Relaxed structures: P-3m1 La2O3(0001) on Pnma GeSe(100)

4 cells of La2O3(0001) on 3 of GeSe(100), with [11-20] along [010]; the film is strained by +0.9% and −3.5% in the plane and +1.9% along its normal. The learned potential PET-MAD placed the film on the substrate, for up to three pairs of terminations. DFT then relaxed up to 6 Å on each side of the interface, with the rest of the substrate held and the rest of the film rigid, and the same atoms of each slab alone.

The interface (30 Ge, 24 La, 36 O and 30 Se atoms), relaxed in r2SCAN+rVV10:
120
Lattice="3.7854 0 0 0 13.7133 0 0 0 57.6" pbc="T T F"
Ge 2.833 2.819 6.702
Ge 2.833 7.39 6.702
Ge 2.833 11.962 6.702
Se 0.943 4.536 6.914
Se 0.943 9.107 6.914
Se 0.943 13.678 6.914
Se 2.837 2.262 9.175
Se 2.837 6.833 9.175
Se 2.837 11.404 9.175
Ge 0.944 0.552 9.391
Ge 0.944 5.123 9.391
Ge 0.944 9.694 9.391
Ge 2.839 4.04 12.218
Ge 2.839 8.611 12.218
Ge 2.839 13.182 12.218
Se 0.946 2.337 12.486
Se 0.946 6.908 12.486
Se 0.946 11.479 12.486
Se 2.839 0.052 14.715
Se 2.839 4.623 14.715
Se 2.839 9.194 14.715
Ge 0.946 1.754 14.982
Ge 0.946 6.325 14.982
Ge 0.946 10.896 14.982
Ge 2.839 2.817 17.671
Ge 2.839 7.388 17.671
Ge 2.839 11.959 17.671
Se 0.946 4.519 17.938
Se 0.946 9.091 17.938
Se 0.946 13.662 17.938
Se 2.839 2.234 20.167
Se 2.839 6.805 20.167
Se 2.839 11.376 20.167
Ge 0.946 0.531 20.435
Ge 0.946 5.103 20.435
Ge 0.946 9.674 20.435
Ge 2.839 4.04 23.123
Ge 2.839 8.611 23.123
Ge 2.839 13.182 23.123
Se 0.946 2.337 23.39
Se 0.946 6.908 23.39
Se 0.946 11.479 23.39
Se 2.839 0.052 25.619
Se 2.839 4.623 25.619
Se 2.839 9.194 25.619
Ge 0.946 1.754 25.887
Ge 0.946 6.325 25.887
Ge 0.946 10.896 25.887
Ge 2.839 3.108 28.496
Se 0.946 4.757 28.712
Ge 2.839 12.023 28.695
Se 0.946 0.031 28.93
Ge 2.838 7.202 29.169
Se 0.946 8.995 29.198
Se 2.839 2.394 31.117
Se 2.838 11.507 31.221
Ge 0.946 0.694 31.358
Ge 0.946 9.84 31.522
Se 2.838 6.748 31.718
Ge 0.943 4.897 31.767
O 0.941 4.675 33.694
O 0.94 11.518 33.995
O 2.832 1.285 34.293
La 2.832 12.688 34.622
La 0.939 2.443 34.699
La 2.833 5.833 34.803
O 2.832 8.138 34.936
La 0.94 9.437 34.856
O 2.833 3.646 36.106
O 2.832 10.698 36.193
O 0.94 6.435 36.308
O 0.939 13.673 36.308
La 2.832 7.867 37.72
La 2.832 1.045 37.752
La 0.94 4.52 37.821
La 0.939 11.464 37.773
O 0.939 9.102 38.258
O 0.939 2.25 38.409
O 2.832 5.715 38.529
O 2.832 12.603 38.538
O 2.831 1.073 40.256
O 0.939 4.501 40.256
O 2.831 7.929 40.256
O 0.939 11.358 40.256
La 0.941 2.267 40.936
La 2.833 5.695 40.936
La 0.941 9.123 40.936
La 2.833 12.552 40.936
O 2.832 3.377 42.465
O 0.939 6.806 42.465
O 2.832 10.234 42.465
O 0.939 13.662 42.465
La 2.833 1.055 43.995
La 0.941 4.483 43.995
La 2.833 7.912 43.995
La 0.941 11.34 43.995
O 0.941 2.25 44.676
O 2.834 5.678 44.676
O 0.941 9.107 44.676
O 2.834 12.535 44.676
O 2.833 1.046 46.441
O 0.941 4.474 46.441
O 2.833 7.902 46.441
O 0.941 11.33 46.441
La 0.94 2.239 47.135
La 2.833 5.667 47.135
La 0.94 9.096 47.135
La 2.833 12.524 47.135
O 2.836 3.312 48.659
O 0.943 6.74 48.659
O 2.836 10.168 48.659
O 0.943 13.596 48.659
La 2.833 0.902 50.224
La 0.94 4.33 50.224
La 2.833 7.759 50.224
La 0.94 11.187 50.224
O 0.942 2.097 50.883
O 2.835 5.526 50.883
O 0.942 8.954 50.883
O 2.835 12.382 50.883

The strained slab of P-3m1 La2O3(0001) alone (24 La and 36 O atoms), relaxed in r2SCAN+rVV10:
60
Lattice="3.7854 0 0 0 13.7133 0 0 0 30.24" pbc="T T F"
O 2.831 1.181 6.734
O 0.939 4.609 6.734
O 2.831 8.037 6.734
O 0.939 11.466 6.734
La 0.938 2.37 7.377
La 2.831 5.798 7.377
La 0.938 9.227 7.377
La 2.831 12.655 7.377
O 2.831 3.404 8.92
O 0.939 6.832 8.92
O 2.831 10.261 8.92
O 0.939 13.689 8.92
La 2.831 1.058 10.441
La 0.938 4.486 10.441
La 2.831 7.915 10.441
La 0.938 11.343 10.441
O 0.938 2.247 11.123
O 2.831 5.675 11.123
O 0.938 9.104 11.123
O 2.831 12.532 11.123
O 2.83 1.039 12.91
O 0.937 4.468 12.91
O 2.83 7.896 12.91
O 0.937 11.324 12.91
La 0.939 2.233 13.59
La 2.832 5.662 13.59
La 0.939 9.09 13.59
La 2.832 12.518 13.59
O 2.831 3.344 15.119
O 0.938 6.772 15.119
O 2.831 10.201 15.119
O 0.938 13.629 15.119
La 2.832 1.022 16.649
La 0.939 4.45 16.649
La 2.832 7.878 16.649
La 0.939 11.307 16.649
O 0.94 2.217 17.331
O 2.833 5.645 17.331
O 0.94 9.073 17.331
O 2.833 12.502 17.331
O 2.832 1.012 19.095
O 0.939 4.441 19.095
O 2.832 7.869 19.095
O 0.939 11.297 19.095
La 0.939 2.205 19.789
La 2.831 5.634 19.789
La 0.939 9.062 19.789
La 2.831 12.491 19.789
O 2.835 3.278 21.314
O 0.942 6.706 21.314
O 2.835 10.135 21.314
O 0.942 13.563 21.314
La 2.832 0.869 22.879
La 0.939 4.297 22.879
La 2.832 7.725 22.879
La 0.939 11.154 22.879
O 0.941 2.064 23.537
O 2.834 5.492 23.537
O 0.941 8.92 23.537
O 2.834 12.349 23.537
